Relaxed crystal structures

AlBO3 (Cc), relaxed in r2SCAN:
{"group": "Cc", "cell": {"a": 8.749, "b": 5.139, "c": 4.473, "beta": 87.67}, "sites": [["Al", "4a", 0.175, 0.1749, 0.28], ["B", "4a", 0.8408, 0.1499, 0.2574], ["O", "4a", 0.9899, 0.2218, 0.2052], ["O", "4a", 0.2287, 0.1469, 0.6559], ["O", "4a", 0.7945, 0.095, 0.5851]]}
